Relaxed point defects in NbVO5 (Pnma)

Each is one defect in a periodic cell, named by the atoms that it adds and removes. Nearby atoms may have rearranged, and its site needn't be the most stable one. Unless it was free, the lattice is the bulk crystal's, which may come from another functional.

One O vacancy (Nb16O79V16, charge +2), loosely relaxed in r2SCAN:
111
Lattice="0 11.1146 6.9835 0 11.1146 -6.9835 -11.9013 0 6.9835" pbc="T T T"
O -0.952 12.38 -4.865
O -3.495 12.59 -3.644
O -5.949 11.114 -3.49
V -1.807 12.488 -3.361
V -1.805 6.93 -3.258
O -1.427 16.499 -2.616
O -1.247 13.841 -2.497
O -1.455 8.362 -2.436
O -1.503 11.097 -2.436
O -1.395 5.59 -2.284
O -5.011 9.681 -1.252
O -5.075 15.287 -1.227
Nb -0.703 9.752 -1.146
O -7.444 11.096 -1.116
Nb -0.694 15.236 -1.097
Nb -0.652 4.157 -1.046
O -2.454 15.227 -0.295
O -2.411 9.692 -0.179
V -7.832 12.465 -0.211
O -0.044 2.537 -0.098
O -2.353 4.211 -0.052
O -0.171 16.837 -0.142
O -0.021 13.939 0.081
V -4.063 4.18 0.228
V -4.1 9.694 0.201
O -9.539 12.421 0.169
V -4.119 15.276 0.187
O -4.563 5.567 1.048
O -4.454 2.795 1.112
O -4.479 8.322 1.115
O -4.465 11.109 1.072
O -4.46 13.898 1.114
O -4.395 16.692 1.071
O -4.39 19.468 1.1
O -6.903 12.479 1.23
O -7.016 6.998 1.294
Nb -11.069 12.748 1.319
O -1.106 6.886 2.056
O -10.538 11.029 2.197
O -0.952 18.045 2.234
O -0.94 12.453 2.311
Nb -5.263 1.414 2.408
Nb -5.381 6.947 2.367
O -10.38 8.274 2.407
Nb -5.235 12.476 2.365
Nb -5.184 18.062 2.375
O -10.426 14.05 2.455
V -10.062 9.713 3.216
O -3.578 6.781 3.312
O -3.514 12.444 3.365
V -9.991 15.481 3.447
O -3.487 18.028 3.371
O -5.973 2.776 3.52
O -6.019 5.554 3.496
V -1.91 6.753 3.535
O -5.919 8.345 3.522
O -5.95 11.113 3.491
O -5.981 13.881 3.462
O -5.88 16.673 3.489
O -5.927 19.452 3.464
O -8.413 4.198 3.614
O -8.385 9.781 3.621
O -8.322 15.443 3.669
V -1.837 12.52 3.77
O -1.483 8.192 4.519
Nb -6.716 4.164 4.61
Nb -6.662 9.75 4.62
O -1.524 13.963 4.573
Nb -6.521 15.278 4.617
Nb -6.638 20.813 4.576
O -10.96 9.778 4.675
O -10.949 4.183 4.752
O -1.357 11.21 4.795
O -10.793 15.345 4.927
Nb -0.832 9.485 5.662
O -4.884 15.229 5.688
O -4.994 9.75 5.752
O -7.511 2.759 5.883
O -7.503 5.537 5.912
O -7.435 8.331 5.874
O -7.435 11.12 5.91
O -7.421 13.907 5.871
O -7.339 16.661 5.933
O -7.448 19.433 5.872
V -7.779 6.952 6.797
O -2.361 9.807 6.816
V -7.8 12.532 6.783
V -7.838 18.048 6.755
O -11.884 8.278 6.892
O -11.899 11.108 6.99
O -9.548 18.018 7.038
O -11.725 5.384 7.135
O -11.86 19.688 7.077
V -4.068 9.762 7.196
O -9.49 12.534 7.164
O -9.446 7.001 7.276
Nb -11.248 18.073 8.033
Nb -11.205 6.994 8.078
O -4.456 11.131 8.101
Nb -11.197 12.479 8.131
O -6.827 6.938 8.214
O -6.889 12.543 8.237
O -10.5 16.65 9.278
O -10.392 11.143 9.43
O -10.45 13.878 9.412
O -10.656 8.4 9.468
O -10.467 5.742 9.607
V -10.095 15.303 10.244
V -10.093 9.745 10.343
O -8.404 9.637 10.627
O -10.948 9.844 11.848

One Nb vacancy (Nb15O80V16, charge -5), loosely relaxed in r2SCAN:
111
Lattice="0 11.1146 6.9835 0 11.1146 -6.9835 -11.9013 0 6.9835" pbc="T T T"
O -1.217 12.508 -4.677
O -3.636 12.516 -3.435
V -1.861 12.363 -3.225
O -1.501 10.792 -2.548
O -1.66 16.417 -2.479
O -1.31 13.662 -2.179
O -1.381 8.016 -2.116
O -4.997 9.709 -1.298
O -7.268 11.336 -1.294
O -4.988 15.373 -1.299
Nb -0.656 9.631 -1.134
Nb -0.668 15.216 -1.132
Nb -0.617 3.992 -1.006
O -0.115 5.809 -0.311
O -0.124 11.282 -0.182
V -7.835 12.628 -0.233
O -2.43 4.182 -0.087
O -2.459 9.686 -0.138
O -2.451 15.193 -0.117
O -0.18 16.831 -0.136
O -9.403 12.455 -0.027
V -4.127 9.825 0.192
V -4.12 15.41 0.189
V -4.093 4.266 0.252
O -4.479 5.791 0.907
O -4.441 11.343 0.91
O -4.379 16.905 0.947
O -4.626 8.569 1.229
O -4.687 14.136 1.189
O -4.707 19.695 1.205
O -6.975 7.078 1.325
O -6.984 12.496 1.313
O -4.514 3.017 1.361
O -0.918 6.801 2.243
O -10.562 10.584 2.303
O -0.893 12.471 2.291
Nb -5.334 12.576 2.335
O -0.879 18.093 2.286
Nb -5.195 1.45 2.447
Nb -5.272 6.979 2.423
Nb -5.268 18.159 2.411
O -10.195 7.907 2.539
O -10.082 13.739 2.747
O -3.524 12.635 3.239
O -5.855 5.409 3.312
O -3.526 7.001 3.279
V -10.02 9.456 3.291
O -5.767 10.97 3.332
V -10 15.243 3.276
O -3.515 18.243 3.27
O -5.707 16.515 3.381
O -6.134 2.629 3.646
O -8.392 4.295 3.613
O -6.082 13.751 3.644
O -6.1 19.277 3.649
V -1.842 6.804 3.711
O -5.999 8.19 3.712
O -8.298 9.77 3.663
V -1.886 12.392 3.708
O -8.303 15.563 3.706
V -1.851 17.949 3.712
O -1.709 16.435 4.348
O -1.722 10.859 4.421
O -11.001 4.131 4.634
Nb -6.708 4.198 4.61
Nb -6.622 9.805 4.573
Nb -6.608 15.365 4.586
Nb -6.685 20.95 4.596
O -1.376 8.044 4.694
O -10.978 15.388 4.741
O -10.921 9.529 4.818
O -1.419 13.598 4.804
O -7.312 5.856 5.689
O -4.926 9.854 5.727
O -7.268 11.375 5.722
O -4.965 15.155 5.78
O -7.126 16.907 5.845
O -7.514 3.088 6.03
Nb -0.66 9.887 5.952
O -7.555 14.139 6
O -7.536 19.662 6.01
O -7.395 8.608 6.112
O -0.206 11.36 6.725
V -7.775 7.088 6.773
V -7.775 12.635 6.758
V -7.776 18.17 6.79
O -2.44 9.591 6.91
O -9.455 17.92 7.044
O -9.463 7 7.065
O -9.453 12.427 7.117
O -11.712 19.632 7.136
O -11.716 3.093 7.211
V -4.094 9.852 7.215
O -11.757 14.059 7.173
O -11.842 8.531 7.254
Nb -11.246 6.837 8.02
O -4.326 11.359 8.001
Nb -11.226 18.066 8.026
Nb -11.216 12.436 8.053
O -6.86 12.582 8.194
O -6.937 6.872 8.261
O -10.502 5.28 9.043
O -10.526 10.82 9.132
O -10.557 16.327 9.092
O -10.324 8.06 9.529
O -10.249 13.599 9.505
V -10.084 9.579 10.217
O -5.902 10.934 10.246
V -10.074 15.149 10.187
O -8.397 9.745 10.612
O -10.992 9.735 11.65

One Nb vacancy (Nb15O80V16, charge -4, atomic moments summing to 0.8 μB), loosely relaxed in r2SCAN:
111
Lattice="0 11.1146 6.9835 0 11.1146 -6.9835 -11.9013 0 6.9835" pbc="T T T"
O -0.938 12.409 -4.661
O -3.554 12.564 -3.557
V -1.85 12.381 -3.195
O -1.544 10.843 -2.581
O -1.677 16.403 -2.475
O -1.331 13.654 -2.215
O -1.4 8.054 -2.095
O -4.994 9.663 -1.298
O -7.226 11.341 -1.295
O -4.999 15.372 -1.293
Nb -0.673 15.308 -1.059
Nb -0.615 3.976 -1.004
Nb -0.641 9.571 -1.007
O -0.1 5.794 -0.282
O -0.144 11.295 -0.198
V -7.833 12.622 -0.243
O -2.427 4.182 -0.085
O -2.45 9.726 -0.142
O -9.404 12.429 -0.071
O -2.458 15.146 -0.125
O -0.185 16.861 -0.111
V -4.092 4.285 0.238
V -4.143 9.83 0.19
V -4.132 15.402 0.193
O -4.455 5.81 0.903
O -4.488 11.353 0.87
O -4.353 16.904 0.937
O -4.621 8.595 1.247
O -4.722 14.149 1.204
O -4.7 19.704 1.224
O -4.557 3.028 1.322
O -6.954 7.059 1.291
O -7.018 12.506 1.329
O -0.896 6.795 2.257
O -10.588 10.64 2.275
O -0.895 12.472 2.285
Nb -5.361 12.57 2.334
O -0.867 18.131 2.305
Nb -5.221 1.45 2.404
Nb -5.279 6.968 2.426
Nb -5.266 18.158 2.408
O -10.181 7.971 2.548
O -10.092 13.672 2.775
O -3.527 12.623 3.213
O -5.84 5.392 3.299
O -3.53 7.027 3.279
V -10.049 9.538 3.298
O -5.763 10.942 3.311
V -10.004 15.171 3.313
O -5.734 16.488 3.335
O -3.52 18.219 3.28
O -8.382 4.268 3.591
O -6.12 19.256 3.647
O -6.096 2.608 3.657
V -1.849 6.798 3.713
O -6.059 8.175 3.695
O -8.338 9.851 3.694
V -1.895 12.397 3.695
O -6.084 13.719 3.676
O -8.321 15.494 3.737
V -1.847 17.973 3.728
O -1.722 10.862 4.413
O -1.676 16.467 4.367
Nb -6.71 4.186 4.608
Nb -6.632 9.802 4.562
Nb -6.591 15.361 4.582
Nb -6.68 20.949 4.585
O -10.979 4.11 4.663
O -1.367 8.02 4.703
O -11.013 15.339 4.747
O -11.008 9.598 4.78
O -1.429 13.608 4.796
O -7.312 5.858 5.655
O -4.95 9.818 5.722
O -7.248 11.397 5.718
O -4.944 15.203 5.748
O -7.142 16.924 5.799
Nb -0.67 9.902 5.936
O -7.524 3.088 6.021
O -7.519 14.148 6.046
O -7.55 19.675 6.006
O -7.433 8.61 6.098
O -0.246 11.363 6.745
V -7.772 7.08 6.754
V -7.774 12.635 6.761
V -7.778 18.175 6.77
O -2.448 9.572 6.882
O -9.456 6.964 7.089
O -9.458 12.432 7.104
O -9.459 17.92 7.061
O -11.706 19.648 7.141
O -11.765 3.075 7.246
V -4.1 9.842 7.202
O -11.781 14.059 7.164
O -11.792 8.519 7.294
O -4.324 11.364 7.961
Nb -11.22 12.442 8.043
Nb -11.197 6.744 8.079
Nb -11.188 18.135 8.079
O -6.91 6.868 8.226
O -6.877 12.545 8.222
O -10.491 5.218 9.059
O -10.539 10.811 9.112
O -10.568 16.356 9.13
O -10.305 8.054 9.549
O -10.273 13.614 9.487
V -10.081 9.588 10.213
V -10.077 15.152 10.194
O -5.831 10.925 10.258
O -8.388 9.786 10.603
O -10.991 9.754 11.648

One V vacancy (Nb16O80V15, charge -5), loosely relaxed in r2SCAN:
111
Lattice="0 11.1146 6.9835 0 11.1146 -6.9835 -11.9013 0 6.9835" pbc="T T T"
O -1.013 12.506 -4.83
O -3.519 12.506 -3.726
O -5.888 11.129 -3.452
V -1.921 12.506 -3.341
O -1.483 5.57 -2.362
O -1.439 8.349 -2.441
O -1.51 11.094 -2.426
O -1.51 13.92 -2.429
O -1.433 16.666 -2.442
O -4.942 9.766 -1.234
O -4.942 15.253 -1.237
Nb -0.718 4.132 -1.14
Nb -0.683 9.819 -1.104
O -7.439 11.11 -1.077
Nb -0.682 15.193 -1.106
O -7.387 8.451 -0.969
O -2.404 4.046 -0.159
V -7.781 12.498 -0.181
O -2.397 9.697 -0.128
O -2.397 15.318 -0.132
O -0.029 5.524 0.022
O -0.022 11.111 0.018
O -0.022 13.901 0.016
O -0.033 19.489 0.022
V -4.118 4.193 0.176
V -4.075 9.715 0.24
O -9.455 12.513 0.226
V -4.074 15.282 0.238
O -4.443 8.267 1.043
Nb -11.228 12.507 1.131
O -4.438 13.902 1.132
O -4.454 16.711 1.07
O -4.369 19.478 1.143
O -4.387 5.511 1.163
O -6.901 6.812 1.224
O -4.452 11.073 1.164
O -6.863 12.501 1.267
O -0.992 7.001 2.209
O -0.993 12.507 2.161
O -0.993 18.013 2.211
Nb -5.312 7.039 2.439
O -10.467 8.315 2.44
O -10.491 11.109 2.406
O -10.492 13.899 2.412
Nb -5.312 17.977 2.436
Nb -5.276 12.504 2.501
V -10.013 4.197 3.285
V -10.054 9.721 3.301
V -10.053 15.289 3.301
O -3.534 6.944 3.382
O -5.967 8.395 3.379
O -3.502 12.505 3.355
O -5.988 16.657 3.41
O -3.535 18.066 3.382
O -5.87 2.807 3.499
O -5.931 13.906 3.535
O -5.94 19.443 3.546
O -5.96 5.608 3.581
O -8.385 9.768 3.606
O -5.954 11.148 3.58
V -1.79 12.507 3.599
O -8.384 15.24 3.604
O -8.344 4.209 3.671
V -1.857 6.943 3.697
V -1.859 18.071 3.698
O -1.376 11.091 4.495
O -1.378 13.922 4.496
Nb -6.56 4.126 4.576
O -1.482 8.331 4.619
Nb -6.559 20.889 4.577
O -10.911 4.221 4.745
O -10.902 9.736 4.79
Nb -6.758 15.13 4.845
O -10.899 15.277 4.791
Nb -6.764 9.868 4.853
O -7.49 8.122 5.68
O -4.939 9.481 5.675
O -4.941 15.532 5.678
O -7.515 16.834 5.721
Nb -0.718 9.768 5.842
O -7.414 2.746 5.878
O -7.411 5.401 6.045
O -7.336 10.904 6.123
O -7.301 14.035 6.078
V -7.809 6.869 6.76
O -2.405 9.859 6.821
O -9.554 12.509 6.849
V -7.811 18.123 6.766
O -11.845 2.768 6.933
O -11.899 8.32 6.942
O -11.899 16.692 6.942
O -9.5 6.882 7.138
O -9.504 18.143 7.139
V -4.117 9.697 7.157
O -4.693 11.102 7.932
O -4.681 13.887 7.913
Nb -10.859 12.506 7.981
Nb -11.242 6.947 8.054
Nb -11.245 18.067 8.054
O -6.894 7.083 8.197
O -7.258 12.511 8.566
Nb -5.607 12.506 9.085
O -10.465 5.578 9.419
O -10.404 8.322 9.362
O -10.359 11.103 9.376
O -10.36 13.906 9.379
O -10.403 16.688 9.358
V -10.012 9.7 10.269
O -8.343 9.686 10.653
O -10.909 9.679 11.73
O -11.845 11.132 13.915

One V vacancy (Nb16O80V15, charge -4, atomic moments summing to 1 μB), loosely relaxed in r2SCAN:
111
Lattice="0 11.1146 6.9835 0 11.1146 -6.9835 -11.9013 0 6.9835" pbc="T T T"
O -0.982 12.506 -4.752
O -3.532 12.502 -3.673
O -5.996 11.212 -3.366
V -1.935 12.519 -3.285
O -1.412 5.623 -2.364
O -1.542 8.385 -2.445
O -1.569 13.943 -2.374
O -1.519 16.68 -2.416
O -1.544 11.121 -2.347
O -4.921 9.736 -1.284
O -4.922 15.279 -1.289
Nb -0.73 4.148 -1.134
Nb -0.704 9.809 -1.081
Nb -0.713 15.22 -1.083
O -7.47 10.998 -0.984
V -7.806 12.475 -0.206
O -2.418 4.187 -0.144
O -0.008 8.28 -0.071
O -2.4 9.653 -0.074
O -2.412 15.437 -0.079
O -0.018 2.749 -0.041
O -0.002 11.083 0.04
O -0.059 13.909 0.025
V -4.126 4.184 0.228
V -4.095 9.678 0.209
O -9.481 12.543 0.177
V -4.097 15.265 0.206
O -4.522 8.241 1.006
O -4.383 13.779 0.952
O -4.502 11.045 1.105
Nb -11.244 12.516 1.138
O -4.41 19.325 1.062
O -4.508 5.472 1.219
O -6.909 12.537 1.248
O -4.64 16.558 1.163
O -6.951 6.869 1.291
O -0.963 6.939 2.215
O -0.941 12.519 2.222
O -0.958 18.088 2.211
O -10.382 8.335 2.399
O -10.429 11.126 2.393
Nb -5.242 12.53 2.385
O -10.472 13.932 2.379
Nb -5.343 7.091 2.479
Nb -5.348 17.93 2.506
V -10.024 4.206 3.286
O -3.542 7.023 3.337
V -10.043 9.733 3.297
O -3.5 12.499 3.279
O -5.822 14.045 3.339
V -10.046 15.3 3.303
O -3.54 17.972 3.346
O -5.898 2.89 3.418
O -5.977 8.487 3.435
O -5.867 19.544 3.439
O -5.937 11.179 3.486
O -5.973 5.671 3.608
V -1.803 12.523 3.622
O -6.087 16.721 3.615
O -8.363 4.26 3.704
V -1.863 6.951 3.688
O -8.385 9.785 3.709
O -8.386 15.195 3.697
V -1.858 18.09 3.683
O -1.469 13.955 4.528
Nb -6.572 4.149 4.567
O -1.45 8.336 4.593
O -1.433 11.118 4.553
Nb -6.577 20.871 4.581
O -10.939 4.168 4.736
O -10.972 9.721 4.736
O -10.971 15.304 4.746
Nb -6.715 9.965 4.811
Nb -6.715 15.005 4.803
O -4.962 9.59 5.713
O -7.104 13.494 5.698
O -4.983 15.426 5.732
O -7.382 2.708 5.828
Nb -0.724 9.771 5.848
O -7.184 11.391 5.84
O -7.267 19.256 5.836
O -7.454 8.418 5.922
O -7.348 5.576 5.986
O -7.54 16.435 6.024
V -7.785 6.979 6.8
O -2.413 9.763 6.844
O -9.557 12.553 6.841
V -7.781 17.957 6.775
O -11.873 16.707 6.937
O -11.881 0.008 6.975
O -11.862 5.489 7.021
O -11.884 19.497 6.979
O -9.479 6.931 7.117
O -9.469 18.124 7.105
V -4.115 9.623 7.208
O -4.552 13.818 7.939
Nb -10.862 12.521 7.973
Nb -11.215 18.083 8.043
Nb -11.226 6.942 8.052
O -4.645 10.978 8.097
O -6.961 7.033 8.298
O -7.158 12.503 8.441
Nb -5.564 12.49 9.114
O -10.362 5.603 9.411
O -10.444 8.355 9.352
O -10.294 11.131 9.36
O -10.318 13.923 9.35
O -10.421 16.701 9.371
V -10.021 9.719 10.265
O -8.36 9.635 10.682
O -10.935 9.744 11.715

One interstitial Nb atom (Nb17O80V16, charge +5), loosely relaxed in r2SCAN:
113
Lattice="0 11.1146 6.9835 0 11.1146 -6.9835 -11.9013 0 6.9835" pbc="T T T"
O -1.019 12.765 -5.004
O -3.498 12.689 -3.693
O -5.773 10.998 -3.495
V -1.814 12.575 -3.474
V -1.822 6.841 -3.23
O -1.446 11.022 -2.784
O -1.646 16.5 -2.606
O -1.423 8.232 -2.41
O -1.308 13.76 -2.405
O -1.364 5.427 -2.243
Nb -0.777 9.942 -1.313
O -7.379 11.476 -1.33
Nb -0.67 15.332 -1.218
O -5.166 9.786 -1.105
Nb -0.77 4.055 -1.038
O -5.315 15.246 -1.024
O -2.485 9.804 -0.374
O -2.47 15.313 -0.387
O -0.087 11.279 -0.181
O -0.085 16.84 -0.209
O -0.111 8.453 -0.057
V -7.877 12.566 -0.147
O -2.268 4.012 0.069
V -4.106 9.818 0.229
V -4.091 15.384 0.213
V -4.054 4.229 0.331
O -9.335 12.011 0.491
O -4.367 16.831 1.04
O -4.33 11.223 1.139
Nb -11.224 12.333 1.076
O -6.725 12.717 1.133
O -4.658 2.923 1.178
O -4.351 5.631 1.191
O -6.869 6.952 1.229
O -4.423 8.425 1.189
O -4.497 19.6 1.249
O -4.313 14.068 1.262
O -9.56 15.637 1.67
O -1.051 6.885 2.145
O -10.851 10.766 2.239
O -0.989 12.541 2.193
O -0.977 17.924 2.28
Nb -5.285 1.345 2.434
Nb -5.283 7.117 2.394
Nb -5.168 12.636 2.38
Nb -5.216 18.097 2.441
O -10.36 8.071 2.56
O -10.32 13.327 2.792
V -10.118 9.596 3.26
V -9.88 14.852 3.282
O -3.585 7.077 3.438
O -5.925 11.136 3.411
O -3.454 12.597 3.439
O -6.006 16.606 3.37
O -3.529 17.978 3.429
O -8.36 4.173 3.471
O -5.912 5.553 3.547
O -6.071 8.345 3.541
O -8.439 9.88 3.559
O -5.863 13.872 3.631
O -6.046 19.388 3.597
O -6.065 2.653 3.69
V -1.914 6.883 3.686
V -1.78 12.429 3.7
O -8.349 14.915 3.997
O -1.505 10.925 4.381
O -11.051 15.473 4.391
Nb -6.646 4.217 4.52
Nb -6.718 9.911 4.547
Nb -6.721 20.857 4.623
O -1.335 8.127 4.69
Nb -6.509 15.327 4.711
O -10.931 9.659 4.766
O -1.14 13.687 4.802
O -10.637 4.422 4.963
O -7.617 8.339 5.791
O -5.154 9.723 5.803
O -4.852 15.45 5.779
O -7.366 16.842 5.783
O -7.846 5.426 5.933
Nb -0.739 9.654 5.855
O -7.476 11.225 5.864
O -7.589 19.636 5.992
O -8.334 3.064 6.212
O -7.196 14.006 6.172
O -2.474 9.714 6.713
O -0.113 11.323 6.713
Nb -9.645 4.563 6.763
V -7.842 7.017 6.756
V -7.821 18.138 6.776
V -7.763 12.582 6.868
O -11.124 2.978 7.013
O -11.818 14.059 6.993
O -11.6 5.425 7.099
O -9.547 6.715 7.158
V -4.155 9.791 7.196
O -9.466 12.658 7.219
O -9.493 17.996 7.186
O -11.845 19.631 7.163
Nb -11.426 7.191 8.034
O -4.418 11.259 8.014
Nb -11.225 12.571 8.046
O -6.846 7.007 8.113
Nb -11.231 18.047 8.069
O -6.95 12.385 8.368
O -10.565 10.938 9.203
O -10.576 16.46 9.248
O -10.36 8.118 9.362
O -10.523 13.738 9.615
V -10.088 9.662 10.197
V -10.049 15.231 10.257
O -8.415 9.82 10.591
O -10.975 9.665 11.643

One interstitial V atom (Nb16O80V17, charge +5), relaxed in r2SCAN:
113
Lattice="0 11.1146 6.9835 0 11.1146 -6.9835 -11.9013 0 6.9835" pbc="T T T"
O -0.966 12.886 -4.942
O -3.456 12.62 -3.677
V -1.771 12.647 -3.442
V -1.865 7.012 -3.279
O -5.896 11.208 -3.323
O -1.34 11.108 -2.755
O -1.443 5.469 -2.474
O -1.338 13.867 -2.368
O -1.676 16.638 -2.401
O -1.442 8.298 -2.282
Nb -0.878 4.085 -1.337
O -5.115 9.548 -1.218
Nb -0.821 10.017 -1.233
O -7.486 10.995 -1.064
O -5.215 15.388 -1.116
Nb -0.721 15.357 -1.106
O -2.523 10 -0.331
V -7.8 12.447 -0.283
O -0.054 11.398 -0.197
O -2.449 15.219 -0.232
O -0.13 16.907 -0.111
O -2.231 4.197 -0.027
V -4.146 9.621 0.216
O -9.482 12.508 0.151
V -4.135 15.18 0.23
V -4.01 4.09 0.305
O -0.194 8.705 0.258
O -4.34 2.595 0.957
O -4.24 8.135 0.992
O -4.421 13.677 0.953
O -4.333 19.204 0.979
Nb -11.164 12.374 1.133
O -6.762 6.991 1.164
O -4.684 10.861 1.244
O -6.915 12.532 1.204
O -4.437 16.421 1.342
O -4.468 5.317 1.362
O -1 12.572 2.127
O -0.875 6.67 2.209
O -1.017 18.197 2.245
Nb -5.168 1.172 2.341
O -10.672 10.943 2.273
Nb -5.24 6.942 2.446
Nb -5.321 12.464 2.352
Nb -5.27 17.964 2.398
O -10.396 8.178 2.596
O -10.299 13.669 2.632
O -5.981 19.559 3.238
O -5.785 2.907 3.28
V -10.048 4.178 3.347
O -3.465 7.127 3.347
O -5.891 8.505 3.324
O -3.527 12.39 3.272
V -9.971 15.175 3.262
V -10.106 9.64 3.352
O -5.798 14.021 3.381
O -3.555 18.128 3.404
O -8.352 4.273 3.601
V -1.855 12.359 3.574
O -6.039 16.775 3.641
O -6.028 5.746 3.697
V -1.801 6.93 3.69
O -8.432 9.753 3.666
O -6.103 11.264 3.671
O -8.362 15.214 3.795
O -1.432 10.933 4.323
Nb -6.564 4.019 4.44
O -11.05 15.567 4.518
O -1.141 8.245 4.581
Nb -6.667 9.716 4.58
Nb -6.655 20.725 4.575
O -1.383 13.699 4.704
Nb -6.528 15.202 4.689
O -10.941 9.67 4.832
O -10.803 4.223 4.936
O -7.422 7.9 5.612
O -7.436 2.675 5.701
O -7.488 19.238 5.661
O -5.086 9.61 5.786
O -7.212 13.616 5.775
O -4.902 15.33 5.8
Nb -0.631 9.716 5.876
O -7.538 10.828 6.085
O -7.452 16.464 6.052
O -8.679 5.27 6.384
O -11.492 5.927 6.689
O -2.412 9.641 6.669
V -8.002 6.937 6.846
O -0.207 11.433 6.812
V -7.731 12.356 6.797
V -7.772 17.957 6.766
V -10.289 4.768 7.012
O -11.695 14.156 7.027
O -11.335 3.328 7.13
O -11.724 19.703 7.145
V -4.069 9.535 7.161
O -9.402 12.574 7.213
O -9.445 17.999 7.267
O -9.426 7.647 7.459
O -6.83 6.758 8.079
Nb -11.149 12.622 8.056
Nb -11.19 18.072 8.097
Nb -11.293 7.445 8.22
O -4.419 10.872 8.213
O -6.814 12.416 8.251
O -10.121 5.155 8.739
O -10.554 11.077 9.288
O -10.623 16.579 9.386
O -10.467 13.839 9.563
O -10.596 8.301 9.78
V -10.06 9.87 10.365
O -8.367 9.865 10.538
O -10.784 10.04 11.89

One interstitial V atom (Nb16O80V17, charge +4, atomic moments summing to 0.9 μB), loosely relaxed in r2SCAN:
113
Lattice="0 11.1146 6.9835 0 11.1146 -6.9835 -11.9013 0 6.9835" pbc="T T T"
O -0.982 12.81 -4.904
O -3.476 12.581 -3.664
O -5.942 11.21 -3.353
V -1.789 12.601 -3.398
V -1.849 6.989 -3.289
O -1.368 11.095 -2.67
O -1.42 5.479 -2.458
O -1.364 13.866 -2.369
O -1.675 16.652 -2.374
O -1.427 8.296 -2.325
Nb -0.855 4.161 -1.215
O -5.107 9.607 -1.212
Nb -0.784 9.937 -1.182
O -7.5 10.995 -1.075
Nb -0.68 15.346 -1.126
O -5.162 15.373 -1.131
O -2.502 9.899 -0.294
V -7.78 12.44 -0.264
O -2.421 15.235 -0.217
O -0.076 11.319 -0.112
O -0.081 16.856 -0.088
O -2.298 4.233 -0.025
O -0.158 8.546 0.17
V -4.146 9.622 0.225
O -9.451 12.526 0.167
V -4.096 15.189 0.233
V -4.076 4.096 0.285
O -4.368 2.598 0.958
O -4.305 8.135 0.998
O -4.392 13.699 0.977
O -4.327 19.225 0.988
Nb -11.184 12.46 1.107
O -6.817 6.969 1.198
O -6.873 12.504 1.203
O -4.532 5.327 1.342
O -4.605 10.891 1.261
O -4.43 16.454 1.314
O -0.949 6.698 2.218
O -0.975 12.607 2.188
O -1.008 18.156 2.225
Nb -5.178 1.189 2.336
O -10.624 11.034 2.289
Nb -5.276 12.468 2.374
Nb -5.254 17.977 2.394
Nb -5.274 6.937 2.451
O -10.412 8.249 2.548
O -10.309 13.751 2.58
V -10.005 15.273 3.188
O -5.778 2.906 3.303
V -10.02 4.168 3.339
O -5.909 8.506 3.323
V -10.101 9.706 3.324
O -3.506 12.494 3.328
O -5.942 19.56 3.277
O -3.513 7.097 3.366
O -5.845 14.015 3.376
O -3.536 18.106 3.401
O -8.33 4.243 3.574
V -1.829 12.441 3.645
O -6.014 16.777 3.63
O -6.051 5.747 3.722
V -1.845 6.937 3.713
O -8.422 9.791 3.653
O -6.048 11.252 3.665
O -8.377 15.307 3.727
O -1.449 11.001 4.386
Nb -6.554 4.02 4.471
O -11.068 15.598 4.499
O -1.219 8.279 4.575
Nb -6.672 9.716 4.583
Nb -6.6 15.22 4.642
Nb -6.666 20.738 4.572
O -10.933 9.723 4.809
O -1.324 13.762 4.759
O -10.729 4.203 4.943
O -7.395 7.943 5.612
O -7.424 2.684 5.726
O -7.462 19.256 5.694
O -5.067 9.619 5.771
O -7.281 13.653 5.761
O -4.951 15.319 5.788
Nb -0.628 9.724 5.875
O -7.471 16.475 6.039
O -7.524 10.86 6.071
O -8.518 5.262 6.367
O -11.553 5.807 6.691
O -2.411 9.67 6.692
V -7.974 6.958 6.841
O -0.165 11.417 6.816
V -7.751 12.38 6.791
V -7.784 17.963 6.768
V -10.15 4.661 6.876
O -11.718 14.087 7.001
O -11.388 3.264 7.134
O -11.759 19.669 7.122
V -4.067 9.553 7.158
O -9.422 12.552 7.216
O -9.455 18.024 7.243
O -9.43 7.606 7.406
O -6.828 6.819 8.107
Nb -11.161 12.593 8.084
Nb -11.188 18.071 8.113
Nb -11.311 7.245 8.172
O -4.436 10.894 8.195
O -6.827 12.454 8.239
O -10.193 5.249 8.745
O -10.549 11.018 9.275
O -10.582 16.601 9.406
O -10.447 13.831 9.551
O -10.589 8.212 9.708
V -10.078 9.765 10.313
O -8.386 9.779 10.542
O -10.822 9.946 11.837
